Relaxed structures: In0.5Ga0.5As/AlAs on AlAs(001)

Each layer is strained to the substrate's lattice, and an alloy is one quasirandom cell.

A superlattice of the two layers (Al24As48Ga12In12), relaxed in r2SCAN:
96
Lattice="8.0115 0 0 0 8.0115 0 0 0 35.1925" pbc="T T T"
Ga 4.017 4.017 0.703
Ga 7.988 4.024 0.702
Ga 4.026 7.992 0.717
In 7.989 8 0.768
As 1.998 4.009 2.07
As 2.123 0.006 2.203
As 6 4.076 2.151
As 5.886 7.925 2.286
Ga 5.96 5.958 3.718
In 5.969 2.038 3.774
In 2.054 2.052 3.771
In 2.038 5.969 3.765
As 7.889 6.002 5.192
As 0.007 1.992 5.335
As 4.119 5.903 5.323
As 4.011 2.112 5.467
In 7.975 4.044 6.893
Ga 4.053 4.053 6.907
In 4.043 7.972 6.905
In 7.962 7.958 6.902
As 2.109 4.111 8.36
As 5.911 4.012 8.482
As 1.997 7.9 8.484
As 6.002 0.007 8.605
In 2.039 2.039 9.933
Ga 2.047 5.964 9.929
Ga 5.978 5.977 9.939
Ga 5.966 2.047 9.953
As 0.006 5.9 11.282
As 7.907 2.12 11.397
As 4.014 6 11.408
As 4.107 2.002 11.522
In 7.979 7.978 12.835
Ga 4.039 4.039 12.882
Ga 7.97 4.052 12.862
Ga 4.053 7.969 12.881
As 1.993 4.014 14.215
As 2.094 0.002 14.295
As 6.01 4.119 14.347
As 5.932 7.899 14.427
In 2.02 2.03 15.885
In 5.996 2.024 15.891
In 2.016 5.99 15.892
Ga 5.992 5.989 15.928
As 7.926 6.006 17.43
As 0.003 2.005 17.513
As 4.006 2.018 17.545
As 4.088 5.99 17.462
Al 4.022 4.023 18.91
Al 7.995 4.023 18.875
Al 4.021 7.993 18.878
Al 7.995 7.993 18.869
As 1.994 4.027 20.289
As 6.018 4.009 20.324
As 2 7.99 20.276
As 6.011 8.008 20.311
Al 2 2 21.686
Al 6.011 2 21.723
Al 2 6.011 21.723
Al 6.012 6.011 21.731
As 0.009 2.001 23.126
As 3.996 2.002 23.121
As 0.002 6.01 23.141
As 4.004 6.009 23.137
Al 0.003 0.003 24.546
Al 4.003 0.003 24.545
Al 0.003 4.003 24.547
Al 4.003 4.003 24.546
As 2.002 0.001 25.961
As 6.01 0.002 25.957
As 2.003 4.005 25.965
As 6.009 4.004 25.961
Al 2 2 27.376
Al 6.011 2 27.377
Al 2 6.012 27.376
Al 6.011 6.012 27.376
As 0.001 2.001 28.796
As 4.005 1.994 28.784
As 0.002 6.011 28.8
As 4.004 6.018 28.787
Al 0.003 0.003 30.219
Al 4.002 0.003 30.215
Al 0.004 4.003 30.213
Al 4.003 4.003 30.18
As 2.004 0.009 31.645
As 6.007 0.003 31.629
As 2.022 3.997 31.614
As 5.99 4.004 31.599
Al 5.994 2.017 33.031
Al 2.017 5.995 33.032
Al 5.994 5.996 33.022
Al 2.019 2.017 33.066
As 7.993 2.082 34.422
As 8.007 5.934 34.391
As 4.027 1.996 34.492
As 4.01 6.009 34.461
